Relaxed structures from a DFT study of atomic Cl adsorbed on Si(111), with one CH3 on each top Si atom

They can include metastable forms and reference structures, such as a clean host or a free molecule. Learned potentials proposed many of the starting structures, and made any amorphous part.

A slab (C9ClH36Si54, net moment 1 μB), relaxed in r2SCAN+rVV10 with the first 27 atoms held:
100
Lattice="11.531 0 0 -5.7655 9.9862 0 0 0 28" pbc="T T F"
H 1.919 1.111 5
H 5.762 1.111 5
H 9.606 1.111 5
H -0.003 4.44 5
H 3.841 4.44 5
H 7.684 4.44 5
H -1.925 7.769 5
H 1.919 7.769 5
H 5.762 7.769 5
Si 1.922 1.11 6.495
Si 5.766 1.11 6.495
Si 9.609 1.11 6.495
Si 0 4.438 6.495
Si 3.844 4.438 6.495
Si 7.687 4.438 6.495
Si -1.922 7.767 6.495
Si 1.922 7.767 6.495
Si 5.766 7.767 6.495
Si 0 0 7.28
Si 3.844 0 7.28
Si 7.687 0 7.28
Si -1.922 3.329 7.28
Si 1.922 3.329 7.28
Si 5.766 3.329 7.28
Si -3.844 6.657 7.28
Si 0 6.657 7.28
Si 3.844 6.657 7.28
Si 3.838 0.024 9.641
Si 7.697 0.007 9.629
Si 1.924 3.331 9.633
Si 5.767 3.326 9.645
Si 9.603 3.317 9.629
Si -0.004 6.66 9.592
Si 3.848 6.653 9.633
Si 7.666 6.651 9.642
Si -5.758 9.984 9.62
Si 0.003 2.212 10.404
Si -1.914 5.549 10.359
Si 1.913 5.557 10.386
Si -3.841 8.877 10.417
Si 0.001 8.87 10.358
Si 3.857 8.876 10.404
Si 3.845 2.249 10.475
Si 7.683 2.218 10.455
Si 5.746 5.528 10.477
Si 0.013 2.201 12.747
Si -1.865 5.549 12.679
Si 1.858 5.592 12.71
Si 0.023 8.833 12.677
Si 3.869 8.876 12.747
Si 7.69 2.216 12.824
Si -3.832 8.873 12.767
Si 3.861 2.196 12.855
Si 5.803 5.542 12.858
Si 0.013 4.413 13.527
Si -1.896 7.752 13.51
Si 1.949 7.783 13.525
Si 5.781 1.002 13.558
Si 1.917 1.098 13.592
Si 9.627 1.098 13.565
Si 7.798 4.471 13.556
Si 5.781 7.775 13.588
Si 4.38 4.131 14.12
C 5.678 0.624 15.431
C -0.088 4.317 15.417
C 8.106 4.664 15.434
Cl 2.909 5.002 15.402
C -1.927 7.759 15.41
C 1.992 7.975 15.411
C 1.856 1.128 15.494
C 9.6 1.079 15.473
H 6.243 3.07 15.524
C 5.807 7.767 15.487
H -2.508 5.225 15.581
H 0.003 9.54 15.577
C 5.307 3.588 15.678
H -1.05 3.911 15.715
H 1.966 9.033 15.664
H 4.712 0.932 15.827
H 8.574 1.137 15.838
H 0.69 3.662 15.802
H -1.065 7.242 15.833
H 6.695 7.248 15.846
H -2.825 7.27 15.78
H 2.913 7.56 15.812
H -1.926 8.777 15.79
H 10.034 0.161 15.87
H 2.446 0.32 15.929
H 0.831 1.021 15.852
H 10.149 1.922 15.891
H 2.245 2.077 15.871
H 8.213 3.706 15.944
H 7.304 5.21 15.923
H 0.034 5.293 15.889
H 4.935 7.247 15.887
H 1.158 7.477 15.908
H 5.834 8.777 15.898
H 6.446 1.109 16.032
H 4.638 2.953 16.257
H 5.486 4.481 16.276

A slab (C9ClH36Si54, net moment 1 μB), relaxed in r2SCAN+rVV10 with the first 27 atoms held:
100
Lattice="11.531 0 0 -5.7655 9.9862 0 0 0 28" pbc="T T F"
H 1.919 1.111 5
H 5.762 1.111 5
H 9.606 1.111 5
H -0.003 4.44 5
H 3.841 4.44 5
H 7.684 4.44 5
H -1.925 7.769 5
H 1.919 7.769 5
H 5.762 7.769 5
Si 1.922 1.11 6.495
Si 5.766 1.11 6.495
Si 9.609 1.11 6.495
Si 0 4.438 6.495
Si 3.844 4.438 6.495
Si 7.687 4.438 6.495
Si -1.922 7.767 6.495
Si 1.922 7.767 6.495
Si 5.766 7.767 6.495
Si 0 0 7.28
Si 3.844 0 7.28
Si 7.687 0 7.28
Si -1.922 3.329 7.28
Si 1.922 3.329 7.28
Si 5.766 3.329 7.28
Si -3.844 6.657 7.28
Si 0 6.657 7.28
Si 3.844 6.657 7.28
Si 0.005 0.003 9.628
Si 3.837 0.001 9.627
Si 7.687 0.002 9.63
Si -1.921 3.33 9.63
Si 1.92 3.324 9.627
Si 5.764 3.329 9.629
Si -3.844 6.658 9.63
Si -0.001 6.657 9.63
Si 3.844 6.657 9.63
Si -0.001 2.22 10.421
Si 3.843 2.218 10.415
Si 7.688 2.221 10.414
Si -1.922 5.549 10.417
Si 1.922 5.543 10.408
Si 5.766 5.547 10.416
Si -3.845 8.874 10.422
Si -0.004 8.88 10.405
Si 3.848 8.879 10.406
Si 0.001 2.222 12.774
Si 3.84 2.217 12.765
Si 7.688 2.222 12.763
Si -1.921 5.547 12.767
Si 1.926 5.526 12.763
Si 5.764 5.545 12.765
Si -3.849 8.873 12.776
Si -0.018 8.885 12.759
Si 3.859 8.887 12.761
Si 1.922 7.765 13.419
Si 1.921 1.107 13.563
Si 5.766 1.115 13.552
Si 9.608 1.112 13.558
Si -0.001 4.441 13.567
Si 3.849 4.432 13.561
Si 7.688 4.439 13.557
Si -1.922 7.764 13.56
Si 5.762 7.759 13.566
C 1.919 1.106 15.468
C 5.777 1.109 15.457
C 9.589 1.07 15.461
C 3.825 4.445 15.459
C 7.691 4.441 15.462
C 0.018 4.468 15.47
C -1.859 7.783 15.461
C 5.728 7.755 15.469
H 6.373 0.273 15.828
H 10.244 0.283 15.837
H 8.581 0.868 15.826
H 2.821 4.245 15.835
H 0.485 5.385 15.839
H 4.124 5.419 15.847
H 8.102 5.375 15.849
H -1.139 7.048 15.826
H 4.704 7.641 15.836
H -1.547 8.764 15.822
H 2.511 0.276 15.859
H 0.903 1.004 15.856
H 4.767 1.009 15.858
H 2.336 2.033 15.862
H 6.207 2.031 15.851
H 9.922 2.02 15.884
H 0.583 3.625 15.87
H 8.297 3.622 15.853
H 4.498 3.688 15.867
H 6.68 4.331 15.856
H -0.995 4.417 15.875
H 6.319 6.93 15.871
H -2.834 7.557 15.898
H 6.132 8.685 15.872
H 1.648 8.223 16.314
C 1.62 8.252 17.404
H 0.595 8.308 17.761
H 2.205 9.086 17.781
Cl 2.347 6.737 18.008
